Relaxed point defects in MgB2C2 (Ibam)

Each is one defect in a periodic cell, named by the atoms that it adds and removes. Nearby atoms may have rearranged, and its site needn't be the most stable one. Unless it was free, the lattice is the bulk crystal's, which may come from another functional.

One interstitial B atom (B33C32Mg16, charge +3), relaxed in r2SCAN:
81
Lattice="5.0094 5.4835 -6.6347 5.0094 5.4835 6.6347 5.0094 -5.4835 -6.6347" pbc="T T T"
B 10.603 1.968 -9.993
B 8.125 0.807 -9.897
C 8.452 -0.738 -9.848
C 9.038 2.024 -9.792
Mg 7.412 2.612 -8.374
Mg 7.485 -2.464 -8.329
Mg 10.02 0.18 -8.302
Mg 12.525 2.942 -8.304
C 6.651 4.702 -6.936
C 5.97 1.965 -6.776
B 5.656 3.503 -6.792
C 5.954 -3.5 -6.748
B 5.624 -1.951 -6.651
C 6.573 -0.775 -6.742
B 6.908 0.767 -6.672
C 10.973 1.969 -6.711
C 11.598 4.706 -6.716
B 8.14 -0.846 -6.611
B 10.67 3.51 -6.588
B 13.171 4.665 -6.585
C 8.469 0.704 -6.509
B 9.427 1.88 -6.497
B 8.183 4.56 -6.386
C 9.114 3.424 -6.321
Mg 5.076 -0.166 -5.052
Mg 7.492 2.455 -4.941
Mg 4.961 5.295 -4.94
Mg 10.095 5.257 -4.897
C 6.561 0.769 -3.493
C 5.938 3.505 -3.518
C 6.53 6.257 -3.464
C 5.874 -1.934 -3.388
B 6.87 -0.786 -3.403
B 5.611 1.957 -3.417
B 10.61 1.959 -3.383
C 10.949 3.497 -3.415
B 6.873 4.697 -3.39
B 11.899 4.681 -3.354
C 11.567 6.238 -3.393
B 10.607 7.415 -3.419
C 8.436 -0.747 -3.282
B 8.124 0.814 -3.315
C 4.046 2.007 -3.254
B 4.379 3.558 -3.327
B 8.101 6.303 -3.312
C 9.048 7.485 -3.32
B 3.069 0.87 -3.234
C 9.057 2.002 -3.161
B 9.377 3.563 -3.238
C 8.436 4.755 -3.178
B 4.338 -1.92 -3.096
C 3.34 -0.7 -2.765
Mg 5.28 0.223 -1.719
Mg 9.862 0.265 -1.705
Mg 7.511 2.996 -1.673
Mg 9.992 5.646 -1.67
B 2.85 -0.303 -1.313
C 5.966 1.952 -0.16
C 6.571 4.711 -0.154
C 3.451 0.655 -0.113
B 1.861 0.81 -0.122
B 4.414 1.906 -0.079
B 5.632 3.518 -0.089
B 6.909 6.261 -0.074
B 6.915 0.773 -0.014
C 4.06 3.429 0.043
B 9.409 7.404 0.024
B 9.4 1.928 0.091
B 8.135 4.662 0.07
C 8.469 6.215 0.105
C 9.122 8.975 0.065
C 8.476 0.73 0.156
C 9.077 3.477 0.211
Mg 7.495 2.493 1.625
Mg 5.031 5.26 1.61
Mg 7.53 8.042 1.636
Mg 2.464 2.66 1.67
C 5.942 3.484 3.128
C 6.543 6.232 3.178
B 4.368 3.549 3.271
B 6.812 4.693 3.316

One interstitial B atom (B33C32Mg16, charge +2, atomic moments summing to 0.5 μB), relaxed in r2SCAN:
81
Lattice="5.0094 5.4835 -6.6347 5.0094 5.4835 6.6347 5.0094 -5.4835 -6.6347" pbc="T T T"
B 10.593 1.969 -10.011
C 8.446 -0.736 -9.868
B 8.115 0.812 -9.906
C 9.029 2.029 -9.813
Mg 7.474 -2.477 -8.336
Mg 10.028 0.17 -8.305
Mg 7.477 2.676 -8.313
Mg 12.522 2.932 -8.307
C 5.952 -3.483 -6.784
C 5.981 1.966 -6.778
B 5.656 3.508 -6.77
C 6.638 4.716 -6.841
B 5.623 -1.95 -6.675
C 6.576 -0.773 -6.75
B 6.919 0.77 -6.684
C 10.999 1.961 -6.73
C 11.6 4.703 -6.717
B 8.145 -0.85 -6.623
B 10.669 3.501 -6.612
B 13.17 4.655 -6.588
C 8.481 0.696 -6.537
B 9.439 1.878 -6.53
C 9.123 3.396 -6.359
B 8.194 4.555 -6.382
Mg 5.087 -0.174 -5.063
Mg 7.507 2.487 -4.955
Mg 4.996 5.284 -4.975
Mg 10.068 5.246 -4.922
C 6.55 0.766 -3.488
C 5.931 3.501 -3.512
C 6.525 6.258 -3.462
C 5.865 -1.933 -3.405
B 6.865 -0.788 -3.403
B 5.599 1.951 -3.411
B 10.6 1.955 -3.386
C 10.938 3.499 -3.435
B 6.867 4.695 -3.388
B 11.892 4.679 -3.373
C 11.56 6.236 -3.413
B 10.61 7.418 -3.407
C 8.431 -0.744 -3.286
B 8.115 0.818 -3.319
B 4.37 3.557 -3.329
B 9.368 3.565 -3.258
B 8.098 6.306 -3.312
C 9.046 7.49 -3.312
B 3.049 0.862 -3.183
C 4.035 2.003 -3.241
C 9.044 2.007 -3.182
C 8.429 4.759 -3.181
B 4.33 -1.912 -3.085
C 3.331 -0.701 -2.711
Mg 5.259 0.217 -1.697
Mg 9.889 0.274 -1.709
Mg 7.515 2.994 -1.671
Mg 10.001 5.645 -1.675
B 2.818 -0.237 -1.266
C 5.974 1.953 -0.157
B 1.872 0.824 -0.126
B 5.634 3.519 -0.088
C 6.572 4.709 -0.141
B 6.922 6.26 -0.063
C 3.46 0.657 0.009
B 6.924 0.771 -0.017
B 4.42 1.9 -0.039
C 4.062 3.427 0.034
B 9.42 7.396 0.019
C 8.484 0.723 0.147
B 9.408 1.925 0.072
B 8.137 4.655 0.068
C 8.484 6.204 0.108
C 9.119 8.961 0.059
C 9.071 3.471 0.183
Mg 7.5 2.496 1.626
Mg 2.461 2.621 1.637
Mg 5.035 5.278 1.607
Mg 7.518 8.018 1.633
C 5.943 3.486 3.145
C 6.523 6.232 3.178
B 4.366 3.555 3.273
B 6.808 4.699 3.346

C in place of one Mg atom (B32C33Mg15, charge +2), loosely relaxed in r2SCAN:
80
Lattice="5.0094 5.4835 -6.6347 5.0094 5.4835 6.6347 5.0094 -5.4835 -6.6347" pbc="T T T"
C 8.528 -0.659 -10.45
B 8.082 0.984 -9.93
B 10.649 1.962 -9.929
C 9.079 2.064 -9.828
Mg 7.51 2.831 -8.214
C 5.963 -3.56 -6.711
B 5.645 -2 -6.674
B 8.155 -0.86 -6.684
C 10.977 1.944 -6.65
B 5.636 3.517 -6.654
B 8.157 4.625 -6.675
C 6.612 4.667 -6.748
C 6.575 -0.806 -6.607
C 8.475 0.688 -6.623
B 6.916 0.761 -6.6
B 9.402 1.885 -6.613
C 5.968 1.952 -6.631
C 9.091 3.441 -6.566
B 10.629 3.488 -6.632
B 13.079 4.492 -6.64
C 11.574 4.698 -6.625
Mg 7.497 -2.733 -5.012
Mg 5.065 0.043 -4.973
Mg 10.02 0.035 -4.982
Mg 7.508 2.808 -4.961
Mg 9.898 5.524 -4.978
C 13.657 5.482 -4.975
B 4.458 3.553 -3.469
C 9.098 7.522 -3.463
C 8.485 -0.692 -3.364
B 3.157 0.844 -3.373
C 4.066 2.059 -3.391
B 11.859 4.766 -3.438
C 5.977 -1.955 -3.285
B 4.421 -1.881 -3.25
B 6.922 -0.765 -3.333
C 3.476 -0.701 -3.335
C 6.582 0.8 -3.294
B 8.162 0.858 -3.288
B 5.653 1.993 -3.281
B 10.663 1.972 -3.307
C 11.037 3.524 -3.323
B 9.433 3.593 -3.296
B 6.9 4.759 -3.295
C 8.491 4.772 -3.306
B 8.162 6.338 -3.32
C 11.584 6.263 -3.26
B 10.636 7.473 -3.317
C 9.103 2.045 -3.25
C 5.97 3.557 -3.236
C 6.619 6.296 -3.196
Mg 5.063 -0.015 -1.689
Mg 7.519 2.868 -1.697
Mg 7.52 8.084 -1.741
Mg 2.512 2.55 -1.643
Mg 10.066 5.433 -1.626
Mg 5.129 5.513 -1.639
C 9.074 8.91 -0.152
C 3.475 0.707 -0.065
B 4.416 1.889 -0.059
C 4.088 3.438 -0.133
B 9.425 7.364 -0.084
B 1.886 0.723 -0.031
C 6.017 1.956 0.019
C 9.065 3.42 0.013
B 5.646 3.509 -0.021
B 8.158 4.635 0.026
C 6.591 4.69 0.038
B 6.913 6.244 -0.024
C 8.479 6.183 -0.033
B 9.459 1.927 0.137
B 6.847 0.719 0.157
C 8.513 0.674 0.512
Mg 7.495 8.037 1.601
Mg 7.508 2.962 1.702
C 5.976 3.531 3.337
B 4.403 3.594 3.253
B 6.922 4.718 3.332
C 6.598 6.275 3.287
Mg 5.133 5.391 4.937

C in place of one Mg atom (B32C33Mg15, charge -2), loosely relaxed in r2SCAN:
80
Lattice="5.0094 5.4835 -6.6347 5.0094 5.4835 6.6347 5.0094 -5.4835 -6.6347" pbc="T T T"
B 10.574 2.063 -9.951
B 8.136 0.805 -9.894
C 9.031 2.041 -9.814
C 8.447 -0.732 -9.739
Mg 10.012 0.117 -8.356
Mg 7.473 -2.637 -8.262
Mg 7.443 2.937 -8.328
Mg 12.543 3.028 -8.25
C 6.576 4.631 -6.977
C 5.925 1.933 -6.771
C 10.954 1.966 -6.803
C 11.562 4.709 -6.756
C 5.923 -3.525 -6.736
C 6.54 -0.795 -6.668
B 6.872 0.759 -6.669
B 5.609 3.504 -6.704
B 10.615 3.521 -6.698
B 8.102 4.615 -6.72
B 5.591 -1.999 -6.645
B 8.107 -0.851 -6.563
B 9.382 1.891 -6.644
C 9.055 3.427 -6.557
B 13.159 4.679 -6.566
C 8.447 0.697 -6.534
Mg 7.46 -2.793 -4.998
Mg 4.967 -0.17 -4.993
Mg 7.483 2.526 -5.039
Mg 10.018 5.242 -4.995
C 6.693 5.747 -4.735
B 6.951 4.634 -3.652
C 6.53 6.359 -3.465
C 5.921 -1.922 -3.379
C 6.561 0.776 -3.427
B 10.619 1.944 -3.363
B 5.618 1.972 -3.355
C 5.962 3.484 -3.417
C 10.974 3.489 -3.418
C 11.558 6.231 -3.4
B 10.616 7.42 -3.373
B 4.345 -1.883 -3.269
B 6.883 -0.755 -3.332
C 3.422 -0.703 -3.264
B 3.102 0.846 -3.32
B 8.13 0.842 -3.278
B 4.402 3.598 -3.294
B 9.408 3.586 -3.283
B 11.921 4.669 -3.294
C 8.457 -0.716 -3.197
C 4.039 2.026 -3.212
C 9.06 2.027 -3.228
C 8.498 4.777 -3.21
B 8.164 6.296 -3.214
C 9.04 7.514 -3.197
Mg 4.958 0.23 -1.671
Mg 7.49 2.934 -1.693
Mg 10.065 0.24 -1.557
Mg 10.031 5.615 -1.629
C 6.521 4.71 -0.166
B 6.859 0.794 -0.119
C 5.889 1.959 -0.148
B 5.582 3.509 -0.068
B 6.876 6.26 -0.081
C 8.4 0.748 0.028
B 8.095 4.639 0.01
B 9.363 7.39 0.021
B 4.324 1.862 0.084
B 9.374 1.903 0.051
C 4.023 3.436 0.147
C 9.024 3.462 0.097
C 8.431 6.19 0.095
C 9.053 8.935 0.083
C 3.435 0.647 0.172
B 1.74 0.647 0.348
Mg 7.502 2.448 1.616
Mg 5.004 5.284 1.643
Mg 7.516 8.067 1.642
C 5.94 3.486 3.135
B 6.871 4.689 3.227
C 6.541 6.238 3.156
B 4.38 3.575 3.356

C in place of one Mg atom (B32C33Mg15, charge -4), loosely relaxed in r2SCAN:
80
Lattice="5.0094 5.4835 -6.6347 5.0094 5.4835 6.6347 5.0094 -5.4835 -6.6347" pbc="T T T"
B 10.629 1.914 -9.956
B 8.112 0.854 -9.862
C 9.052 2.032 -9.783
C 8.467 -0.665 -9.667
Mg 10.076 0.133 -8.366
Mg 7.558 -2.443 -8.304
Mg 7.545 3.01 -8.298
Mg 12.547 3.096 -8.215
C 6.027 2.017 -6.853
C 6.648 4.75 -6.86
B 5.676 3.592 -6.794
C 5.993 -3.459 -6.725
B 5.667 -1.91 -6.68
C 6.602 -0.716 -6.723
B 6.942 0.84 -6.698
C 11.008 2.032 -6.689
C 11.604 4.788 -6.652
B 8.163 -0.788 -6.571
B 9.445 1.947 -6.587
B 10.679 3.607 -6.621
B 8.165 4.684 -6.621
C 8.513 0.752 -6.514
C 9.104 3.494 -6.523
B 13.27 4.715 -6.111
Mg 5.009 -0.179 -4.984
Mg 7.486 2.6 -4.988
Mg 10.011 5.312 -4.975
C 13.278 4.296 -4.501
C 6.542 0.724 -3.458
C 5.946 3.466 -3.492
B 4.327 3.552 -3.51
B 11.96 4.572 -3.537
C 11.583 6.212 -3.547
C 5.958 -2.01 -3.395
B 6.891 -0.817 -3.381
B 6.858 4.676 -3.424
B 10.652 7.389 -3.433
B 4.394 -1.924 -3.257
B 8.115 0.811 -3.302
B 5.613 1.937 -3.327
B 10.607 1.918 -3.272
C 6.578 6.239 -3.347
C 9.086 7.478 -3.256
C 3.45 -0.744 -3.216
C 8.46 -0.745 -3.242
B 3.124 0.804 -3.228
C 9.029 1.994 -3.191
C 10.933 3.451 -3.244
B 9.401 3.559 -3.201
C 8.448 4.742 -3.229
B 8.127 6.304 -3.224
C 4.062 1.973 -3.103
Mg 7.508 2.934 -1.677
Mg 10.106 5.645 -1.714
Mg 5.052 0.243 -1.636
Mg 9.866 0.049 -1.435
C 5.971 2.035 -0.152
C 9.154 9.025 -0.161
B 1.904 0.813 -0.062
B 6.939 0.837 -0.067
B 5.658 3.578 -0.061
C 6.596 4.779 -0.13
B 6.934 6.328 -0.063
B 9.447 7.496 -0.075
B 4.416 1.957 0.042
B 8.17 4.717 0.024
C 3.486 0.761 0.132
C 8.459 0.831 0.135
B 9.428 1.967 0.077
C 4.087 3.508 0.11
C 9.108 3.539 0.102
C 8.504 6.28 0.095
Mg 7.561 2.445 1.635
Mg 2.476 2.456 1.679
Mg 5.016 5.3 1.679
Mg 7.482 7.868 1.706
C 5.963 3.478 3.159
C 6.557 6.22 3.222
B 4.397 3.542 3.336
B 6.892 4.669 3.257

C in place of one Mg atom (B32C33Mg15, charge +1, atomic moments summing to 0.6 μB), loosely relaxed in r2SCAN:
80
Lattice="5.0094 5.4835 -6.6347 5.0094 5.4835 6.6347 5.0094 -5.4835 -6.6347" pbc="T T T"
C 8.538 -0.612 -10.442
B 8.144 0.921 -9.902
B 10.662 1.966 -9.922
C 9.099 2.058 -9.81
Mg 7.528 2.809 -8.246
C 6.593 4.67 -6.755
C 5.937 -3.548 -6.657
B 5.647 -1.981 -6.665
B 8.161 -0.85 -6.667
C 5.986 1.943 -6.703
B 5.639 3.501 -6.713
B 8.139 4.636 -6.681
C 6.59 -0.797 -6.602
C 8.489 0.696 -6.594
B 6.929 0.764 -6.607
B 9.406 1.9 -6.601
C 10.974 1.969 -6.644
C 9.08 3.455 -6.558
B 10.625 3.525 -6.625
C 11.572 4.72 -6.625
B 13.075 4.386 -6.462
C 13.519 5.217 -5.182
Mg 7.504 -2.752 -5.014
Mg 5.058 0.005 -4.975
Mg 7.495 2.792 -4.965
Mg 9.913 5.52 -4.993
B 4.431 3.58 -3.464
C 9.125 7.509 -3.49
C 4.07 2.064 -3.365
B 11.882 4.747 -3.447
C 5.987 -1.948 -3.305
B 6.931 -0.761 -3.348
C 3.487 -0.7 -3.303
C 8.496 -0.698 -3.347
B 3.167 0.843 -3.341
C 6.588 0.805 -3.341
B 8.164 0.855 -3.288
B 5.654 2 -3.288
B 10.658 1.962 -3.276
C 11.033 3.517 -3.291
B 9.436 3.588 -3.27
B 6.904 4.762 -3.292
C 8.496 4.769 -3.299
B 8.182 6.337 -3.317
B 10.669 7.457 -3.345
B 4.429 -1.886 -3.245
C 9.103 2.04 -3.209
C 5.96 3.566 -3.24
C 6.639 6.306 -3.19
C 11.614 6.253 -3.248
Mg 5.075 0.019 -1.685
Mg 7.526 2.885 -1.683
Mg 5.113 5.535 -1.684
Mg 7.516 8.116 -1.742
Mg 2.493 2.574 -1.626
Mg 10.099 5.44 -1.634
C 9.085 8.882 -0.255
C 3.447 0.717 -0.068
B 4.4 1.892 -0.088
C 5.986 1.959 -0.067
C 4.085 3.448 -0.142
B 5.645 3.518 -0.061
B 9.438 7.363 -0.122
B 1.857 0.73 -0.014
C 9.082 3.473 0.01
C 6.585 4.706 0.009
B 8.154 4.663 0.032
C 8.472 6.205 -0.006
B 6.903 6.264 -0.031
B 6.892 0.767 0.121
B 9.422 1.964 0.231
C 8.426 0.847 0.615
Mg 7.538 2.883 1.706
Mg 5.028 5.48 1.65
Mg 7.456 7.957 1.667
B 4.418 3.586 3.244
C 5.991 3.524 3.292
B 6.93 4.712 3.333
C 6.601 6.269 3.296
Mg 5.077 5.421 4.975

C in place of one Mg atom (B32C33Mg15, charge -1, atomic moments summing to 0.6 μB), loosely relaxed in r2SCAN:
80
Lattice="5.0094 5.4835 -6.6347 5.0094 5.4835 6.6347 5.0094 -5.4835 -6.6347" pbc="T T T"
B 8.115 0.803 -9.894
B 10.538 2.06 -9.927
C 9.006 2.036 -9.806
C 8.425 -0.732 -9.748
Mg 7.471 -2.63 -8.264
Mg 9.971 0.093 -8.321
Mg 7.445 2.935 -8.32
Mg 12.552 3.018 -8.245
C 6.597 4.628 -6.954
C 5.939 1.935 -6.763
C 10.967 1.961 -6.8
C 11.577 4.706 -6.754
C 5.937 -3.528 -6.703
C 6.555 -0.796 -6.655
B 6.886 0.759 -6.661
B 5.621 3.503 -6.696
B 10.63 3.52 -6.701
B 8.122 4.613 -6.716
B 5.604 -1.994 -6.629
B 8.12 -0.848 -6.562
B 9.396 1.892 -6.643
C 9.075 3.427 -6.564
B 13.171 4.679 -6.574
C 8.458 0.699 -6.529
Mg 7.496 2.525 -5.058
Mg 7.482 -2.737 -5.005
Mg 4.965 -0.159 -4.993
Mg 10.045 5.258 -5.01
C 6.674 5.81 -4.713
B 6.924 4.614 -3.609
C 6.514 6.357 -3.453
C 5.915 -1.936 -3.372
C 6.546 0.769 -3.418
B 10.606 1.945 -3.372
B 5.598 1.957 -3.363
C 5.937 3.488 -3.435
C 10.951 3.494 -3.419
C 11.54 6.232 -3.403
B 10.606 7.426 -3.374
B 4.335 -1.891 -3.269
B 6.873 -0.764 -3.327
C 3.418 -0.704 -3.258
B 3.092 0.842 -3.316
B 8.114 0.836 -3.28
B 4.373 3.601 -3.32
B 9.388 3.576 -3.294
B 11.897 4.672 -3.298
C 8.444 -0.717 -3.205
C 4.032 2.031 -3.244
C 9.042 2.031 -3.246
C 8.46 4.775 -3.247
B 8.168 6.299 -3.235
C 9.03 7.518 -3.212
Mg 4.964 0.187 -1.66
Mg 7.494 2.888 -1.666
Mg 10.046 5.619 -1.621
Mg 10.07 0.204 -1.542
C 5.903 1.959 -0.151
C 6.536 4.707 -0.168
B 6.872 0.792 -0.121
B 5.597 3.509 -0.074
B 6.886 6.257 -0.086
C 8.412 0.75 0.007
B 8.11 4.641 0.004
B 9.376 7.393 0.019
B 4.336 1.867 0.074
B 9.384 1.902 0.054
C 4.037 3.44 0.129
C 9.04 3.462 0.091
C 8.444 6.191 0.084
C 9.066 8.938 0.075
C 3.454 0.65 0.162
B 1.771 0.648 0.342
Mg 7.499 2.463 1.615
Mg 5.012 5.284 1.64
Mg 7.509 8.102 1.627
C 5.932 3.491 3.147
B 6.866 4.689 3.241
C 6.534 6.244 3.174
B 4.374 3.579 3.353

C in place of one Mg atom (B32C33Mg15, charge -3, atomic moments summing to 0.6 μB), loosely relaxed in r2SCAN:
80
Lattice="5.0094 5.4835 -6.6347 5.0094 5.4835 6.6347 5.0094 -5.4835 -6.6347" pbc="T T T"
B 10.636 1.924 -9.959
B 8.108 0.888 -9.861
C 9.061 2.04 -9.772
C 8.483 -0.643 -9.725
Mg 10.084 0.149 -8.351
Mg 7.554 -2.498 -8.29
Mg 7.543 3.014 -8.292
Mg 12.539 3.07 -8.233
C 6.016 2.007 -6.859
C 6.635 4.74 -6.853
B 5.663 3.582 -6.791
C 5.981 -3.471 -6.732
B 5.66 -1.924 -6.678
C 6.595 -0.726 -6.736
B 6.935 0.829 -6.699
C 11.004 2.018 -6.695
B 8.157 -0.796 -6.579
B 9.438 1.939 -6.583
B 10.669 3.589 -6.614
B 8.156 4.675 -6.62
C 11.591 4.775 -6.643
C 8.507 0.744 -6.512
C 9.097 3.486 -6.516
B 13.226 4.683 -6.144
Mg 5.017 -0.189 -4.976
Mg 7.477 2.602 -4.998
Mg 9.991 5.333 -4.992
C 13.33 4.319 -4.486
C 6.558 0.734 -3.451
B 4.346 3.547 -3.493
C 5.954 3.473 -3.487
B 11.921 4.635 -3.513
C 11.586 6.23 -3.536
C 5.965 -2 -3.394
B 6.902 -0.809 -3.375
B 6.861 4.688 -3.416
B 10.649 7.411 -3.433
B 8.129 0.818 -3.291
B 5.626 1.944 -3.325
B 10.624 1.921 -3.29
C 10.956 3.471 -3.296
C 6.586 6.248 -3.347
C 9.091 7.488 -3.253
B 4.403 -1.915 -3.244
C 3.458 -0.738 -3.203
C 8.47 -0.735 -3.234
B 3.134 0.81 -3.23
C 9.054 2.005 -3.183
B 9.401 3.566 -3.22
C 8.456 4.75 -3.217
B 8.131 6.315 -3.224
C 4.07 1.98 -3.11
Mg 7.502 2.948 -1.678
Mg 10.088 5.683 -1.692
Mg 5.055 0.235 -1.638
Mg 9.873 0.053 -1.439
C 5.962 2.023 -0.151
C 9.138 9.007 -0.151
B 1.895 0.8 -0.059
B 6.924 0.826 -0.051
B 5.65 3.565 -0.066
C 6.595 4.762 -0.139
B 6.929 6.312 -0.069
B 9.44 7.477 -0.068
B 4.406 1.949 0.035
B 8.166 4.7 0.032
C 3.475 0.754 0.123
B 9.422 1.947 0.096
C 4.079 3.5 0.102
C 9.101 3.517 0.122
C 8.5 6.263 0.1
C 8.447 0.805 0.163
Mg 7.553 2.48 1.627
Mg 2.477 2.465 1.674
Mg 5.021 5.296 1.672
Mg 7.528 7.854 1.671
C 5.97 3.488 3.149
C 6.57 6.228 3.215
B 4.403 3.554 3.334
B 6.9 4.678 3.261

Mg in place of one C atom (B32C31Mg17, charge +2), loosely relaxed in r2SCAN:
80
Lattice="5.0094 5.4835 -6.6347 5.0094 5.4835 6.6347 5.0094 -5.4835 -6.6347" pbc="T T T"
B 10.636 1.939 -10.027
C 8.435 -0.765 -9.897
B 8.138 0.81 -9.926
C 9.074 1.988 -9.863
Mg 7.523 2.897 -8.278
Mg 12.557 2.923 -8.333
Mg 7.195 -0.535 -8.056
B 5.576 -2.022 -7.109
C 11.008 2.035 -6.885
B 10.681 3.596 -6.819
C 11.612 4.777 -6.78
C 5.918 -3.503 -6.657
C 9.12 3.564 -6.72
C 6.003 1.883 -6.566
B 9.489 2.056 -6.588
B 5.668 3.485 -6.577
C 6.594 4.693 -6.609
B 8.154 4.719 -6.643
B 13.172 4.695 -6.646
B 7.074 0.82 -6.214
C 8.584 0.893 -6.174
B 8.184 -0.563 -6.108
Mg 10.033 5.403 -5.066
Mg 5.049 -0.204 -5.015
Mg 7.555 2.821 -4.951
Mg 4.965 5.385 -4.978
C 10.952 3.46 -3.73
B 11.883 4.629 -3.584
C 5.95 -1.99 -3.48
B 10.639 1.932 -3.474
B 9.411 3.534 -3.487
C 6.554 6.225 -3.481
B 3.158 0.769 -3.375
B 6.88 4.672 -3.382
C 8.449 4.72 -3.424
C 11.569 6.189 -3.38
B 8.111 6.284 -3.43
B 4.397 -1.946 -3.331
C 3.452 -0.771 -3.293
B 6.897 -0.798 -3.332
C 6.585 0.751 -3.278
B 5.641 1.928 -3.318
C 4.076 1.971 -3.3
C 9.086 1.988 -3.344
B 4.379 3.525 -3.253
C 5.942 3.49 -3.283
B 10.622 7.392 -3.317
C 8.461 -0.758 -3.168
B 8.143 0.807 -3.225
C 9.06 7.457 -3.248
Mg 4.999 0.094 -1.689
Mg 2.44 2.26 -1.711
Mg 7.489 2.754 -1.663
Mg 5.219 5.645 -1.698
Mg 9.625 5.569 -1.719
Mg 10.007 0.052 -1.619
B 1.834 0.775 0.018
C 3.4 0.811 -0.013
C 8.425 0.801 0.031
B 6.85 0.863 -0.038
C 5.881 2.059 0.028
C 9.089 3.537 0.044
B 6.887 6.317 -0.015
B 4.314 2.028 0.078
B 9.379 1.98 0.088
B 5.55 3.609 0.056
B 8.104 4.69 0.078
C 6.533 4.769 0.052
C 8.445 6.233 0.112
B 9.436 7.38 0.065
C 9.112 8.96 0.07
C 3.943 3.615 0.179
Mg 2.436 2.632 1.647
Mg 7.569 8.094 1.574
Mg 7.486 2.68 1.677
Mg 5.116 5.355 1.816
C 6.586 6.23 3.319
B 4.384 3.533 3.403
C 5.952 3.467 3.354
B 6.904 4.654 3.359

Mg in place of one C atom (B32C31Mg17, charge +4), loosely relaxed in r2SCAN:
80
Lattice="5.0094 5.4835 -6.6347 5.0094 5.4835 6.6347 5.0094 -5.4835 -6.6347" pbc="T T T"
B 10.658 1.977 -10.111
B 8.137 0.827 -10.003
C 9.094 2.017 -9.952
C 8.465 -0.726 -9.916
Mg 10.033 0.378 -8.593
Mg 7.543 2.986 -8.389
Mg 7.523 -2.601 -8.3
Mg 12.504 2.866 -8.318
C 5.883 -3.455 -6.751
B 7.023 0.882 -6.822
C 5.982 1.929 -6.804
B 5.607 3.511 -6.752
C 6.535 4.723 -6.782
C 11.567 4.701 -6.763
C 8.566 0.625 -6.677
C 10.93 2.004 -6.684
B 10.605 3.546 -6.664
B 5.407 -1.998 -6.612
B 9.372 1.966 -6.622
B 13.135 4.621 -6.628
B 8.094 4.669 -6.631
C 9.03 3.483 -6.54
Mg 7.405 -0.864 -5.486
Mg 7.502 2.737 -4.964
Mg 5 5.266 -5.024
Mg 10.017 5.286 -4.958
Mg 4.745 0.004 -4.89
Mg 10.133 0.215 -4.678
C 5.958 -1.954 -3.541
C 5.947 3.51 -3.48
C 11.589 6.262 -3.497
C 6.576 0.776 -3.395
B 5.622 1.962 -3.398
B 6.892 4.689 -3.371
C 6.595 6.259 -3.444
B 10.644 7.443 -3.359
B 4.388 -1.909 -3.348
B 6.871 -0.777 -3.282
C 8.446 -0.732 -3.28
B 8.139 0.837 -3.308
C 4.069 2.008 -3.287
C 9.098 2.006 -3.298
C 10.962 3.541 -3.316
B 4.385 3.569 -3.322
B 9.397 3.565 -3.261
B 11.912 4.72 -3.345
C 3.449 -0.734 -3.156
B 3.13 0.832 -3.181
B 10.671 1.992 -3.247
C 8.444 4.729 -3.189
B 8.166 6.275 -3.199
C 9.091 7.475 -3.173
Mg 7.459 2.787 -1.784
Mg 5.005 0.136 -1.656
Mg 10.006 5.585 -1.682
Mg 9.965 0.084 -1.65
C 5.955 1.944 -0.165
B 6.9 0.749 -0.075
B 1.822 0.796 -0.109
B 4.41 4.769 -0.056
C 6.148 4.815 -0.059
B 4.396 1.888 0.002
B 9.317 1.926 -0.012
B 5.562 3.384 0.008
C 8.845 3.464 0.024
B 7.96 4.702 0.001
B 6.824 6.303 -0.023
B 9.364 7.37 -0.025
C 9.068 8.904 0.032
C 3.409 0.73 0.067
C 8.448 0.692 0.072
C 3.871 3.367 0.149
C 8.373 6.178 0.06
Mg 2.594 2.077 1.669
Mg 7.456 2.503 1.671
Mg 7.509 8.163 1.688
C 5.948 3.521 3.193
B 4.386 3.556 3.318
B 6.891 4.708 3.34
C 6.591 6.277 3.425

Mg in place of one C atom (B32C31Mg17, charge +6), loosely relaxed in r2SCAN:
80
Lattice="5.0094 5.4835 -6.6347 5.0094 5.4835 6.6347 5.0094 -5.4835 -6.6347" pbc="T T T"
B 10.629 2.002 -10.229
B 8.129 0.837 -9.995
C 9.084 2.041 -9.993
C 8.448 -0.709 -9.891
Mg 10.049 0.446 -8.602
Mg 7.57 3.048 -8.44
Mg 7.554 -2.637 -8.34
Mg 12.531 2.874 -8.323
B 7.234 1.062 -6.832
C 6.034 1.833 -6.797
C 6.557 4.635 -6.768
C 11.596 4.667 -6.846
C 5.891 -3.554 -6.745
C 8.64 0.582 -6.666
C 10.946 1.981 -6.711
B 5.601 3.45 -6.721
B 10.626 3.526 -6.684
B 13.155 4.597 -6.66
B 9.394 1.967 -6.585
B 8.116 4.64 -6.614
C 9.065 3.474 -6.491
B 5.325 -2.242 -6.408
Mg 7.505 -0.822 -5.427
Mg 4.979 5.24 -5.005
Mg 10.032 5.262 -4.965
Mg 7.541 2.835 -4.874
Mg 4.706 0.111 -4.762
Mg 10.153 0.2 -4.653
C 5.918 -1.908 -3.838
B 4.354 -1.893 -3.451
C 5.923 3.541 -3.455
C 6.574 6.298 -3.487
C 11.577 6.285 -3.498
C 6.556 0.798 -3.398
B 5.611 1.994 -3.389
B 6.862 4.726 -3.362
B 10.635 7.47 -3.37
B 6.821 -0.758 -3.327
C 8.401 -0.74 -3.253
B 8.118 0.842 -3.273
C 4.057 2.018 -3.273
C 9.079 2.013 -3.259
B 4.368 3.588 -3.299
C 10.942 3.559 -3.281
B 11.896 4.738 -3.325
B 10.648 2.007 -3.21
B 9.377 3.578 -3.231
C 8.414 4.744 -3.191
B 8.141 6.291 -3.237
C 9.078 7.482 -3.18
C 3.44 -0.724 -3.127
B 3.114 0.844 -3.148
Mg 7.429 2.817 -1.796
Mg 9.95 5.695 -1.815
Mg 9.969 0.016 -1.669
Mg 5 0.16 -1.648
C 5.96 1.909 -0.168
B 1.825 0.725 -0.102
B 6.909 0.721 -0.121
B 9.271 1.924 -0.057
B 4.485 4.739 -0.071
C 6.19 4.788 -0.051
C 8.448 0.666 0.049
B 4.394 1.87 -0.003
B 5.586 3.351 0.006
B 7.95 4.701 0.035
B 6.84 6.289 -0.019
B 9.36 7.354 -0.001
C 3.407 0.706 0.057
C 3.887 3.359 0.131
C 8.839 3.455 0.056
C 8.392 6.166 0.095
C 9.085 8.872 0.053
Mg 2.605 2.096 1.642
Mg 7.411 2.472 1.677
Mg 7.492 8.164 1.718
C 5.924 3.553 3.191
B 4.358 3.564 3.316
B 6.878 4.732 3.357
C 6.579 6.296 3.465
